Relaxed surfaces of Pr3Cu4Sn4 (Immm)

Miller indices refer to the conventional cell with roughly a = 4.6 Å, b = 7.0 Å, c = 15.1 Å. A slab's termination, or an adsorbate's site, needn't be the most stable one. Unless it was free, the lattice is the bulk crystal's, which may come from another functional.

A (121) slab (16 Cu, 12 Pr and 16 Sn atoms), relaxed in r2SCAN:
44
Lattice="8.6417 0 0 -3.3434 10.281 0 0 0 25.4691" pbc="T T F"
Sn 5.815 1.43 8.236
Sn 1.637 2.812 8.198
Cu 1.932 9.207 8.261
Pr -3.281 10.257 8.437
Pr 0.713 5.911 8.452
Sn 3.756 7.393 8.494
Cu 6.296 6.927 8.943
Pr 4.422 4.186 8.992
Cu -0.802 2.985 9.075
Cu 3.391 1.185 9.347
Sn -0.499 8.758 9.27
Sn -1.607 4.956 10.749
Cu 6.25 2.318 10.769
Sn 2.799 6.262 10.989
Pr 2.078 9.503 11.12
Cu 2.21 0.106 11.277
Cu 0.208 6.879 11.325
Pr 1.261 3.491 11.382
Sn 8.291 0.764 11.531
Pr 5.65 7.759 11.68
Sn 4.002 1.941 12.072
Cu 4.619 4.623 12.137
Cu -0.957 5.803 13.332
Sn -0.34 8.485 13.397
Pr 6.654 2.667 13.789
Sn 4.013 9.662 13.938
Cu 3.454 3.547 14.144
Pr 2.401 6.935 14.087
Cu 4.796 0.04 14.192
Pr 1.584 0.923 14.35
Sn 0.863 4.164 14.48
Sn 5.27 5.47 14.72
Cu -2.588 8.108 14.7
Cu 0.271 9.241 16.122
Sn 4.161 1.668 16.199
Cu 4.465 7.441 16.395
Cu 6.008 3.499 16.526
Pr -0.76 6.24 16.477
Pr 6.943 0.169 17.032
Sn -0.093 3.033 16.975
Pr 2.95 4.515 17.017
Cu 1.73 1.219 17.209
Sn -2.152 8.997 17.233
Sn 2.025 7.614 17.271

A (121) slab with H added as an adsorbate (16 Cu, 1 H, 12 Pr and 16 Sn atoms), relaxed in r2SCAN with the first 22 atoms held:
45
Lattice="8.6417 0 0 -3.3434 10.281 0 0 0 25.4691" pbc="T T F"
Sn 1.637 2.812 6.948
Sn 5.815 1.43 6.986
Cu 1.932 9.207 7.011
Pr 0.713 5.911 7.202
Sn 3.756 7.393 7.244
Pr -3.281 10.257 7.187
Pr 4.422 4.186 7.742
Cu 6.296 6.927 7.693
Cu -0.802 2.985 7.825
Sn -0.499 8.758 8.02
Cu 3.391 1.185 8.097
Cu 6.25 2.318 9.519
Sn -1.607 4.956 9.499
Sn 2.799 6.262 9.739
Pr 2.078 9.503 9.87
Cu 2.21 0.106 10.027
Pr 1.261 3.491 10.132
Cu 0.208 6.879 10.075
Sn 8.291 0.764 10.281
Pr 5.65 7.759 10.43
Sn 4.002 1.941 10.822
Cu 4.619 4.623 10.887
Cu -0.913 5.814 12.092
Sn -0.341 8.511 12.111
Pr 6.653 2.666 12.614
Sn 4.027 9.636 12.712
Pr 2.363 6.927 12.824
Cu 3.465 3.559 12.903
Cu 1.468 10.269 12.96
Pr 1.579 0.932 13.096
Sn 0.882 4.175 13.252
Sn 5.287 5.517 13.333
Cu -2.525 8.098 13.472
Sn 4.192 1.682 14.884
Cu 0.197 9.245 14.879
Cu 4.398 7.502 15.04
Pr -0.898 6.096 15.358
Cu 6.005 3.5 15.528
Sn -0.035 2.941 15.679
Pr 6.906 0.146 15.801
Pr 3.102 4.563 15.795
Cu 1.811 1.146 15.939
Sn 1.954 7.601 15.99
Sn -2.186 8.956 16
H 5.519 4.708 16.465

A (121) slab with H added as an adsorbate (16 Cu, 1 H, 12 Pr and 16 Sn atoms), relaxed in r2SCAN with the first 22 atoms held:
45
Lattice="8.6417 0 0 -3.3434 10.281 0 0 0 25.4691" pbc="T T F"
Sn 1.637 2.812 6.948
Sn 5.815 1.43 6.986
Cu 1.932 9.207 7.011
Pr 0.713 5.911 7.202
Sn 3.756 7.393 7.244
Pr -3.281 10.257 7.187
Pr 4.422 4.186 7.742
Cu 6.296 6.927 7.693
Cu -0.802 2.985 7.825
Sn -0.499 8.758 8.02
Cu 3.391 1.185 8.097
Cu 6.25 2.318 9.519
Sn -1.607 4.956 9.499
Sn 2.799 6.262 9.739
Pr 2.078 9.503 9.87
Cu 2.21 0.106 10.027
Pr 1.261 3.491 10.132
Cu 0.208 6.879 10.075
Sn 8.291 0.764 10.281
Pr 5.65 7.759 10.43
Sn 4.002 1.941 10.822
Cu 4.619 4.623 10.887
Cu -0.955 5.803 12.085
Sn -0.351 8.483 12.156
Pr 6.659 2.667 12.538
Sn 4.003 9.661 12.708
Pr 2.409 6.926 12.808
Cu 3.468 3.539 12.904
Cu 4.79 0.039 12.954
Pr 1.586 0.923 13.11
Sn 0.875 4.176 13.231
Sn 5.275 5.463 13.487
Cu -2.599 8.128 13.493
Cu 0.182 9.26 14.86
Sn 4.167 1.674 14.96
Pr -0.739 6.224 15.233
Cu 4.469 7.391 15.175
Cu 6.02 3.496 15.284
Sn -0.075 3.037 15.735
Pr 7.011 0.219 15.771
Pr 2.918 4.534 15.763
Cu 1.727 1.183 15.966
Sn 2.034 7.777 15.977
Sn -2.169 8.955 16.059
H 1.323 6.17 16.723
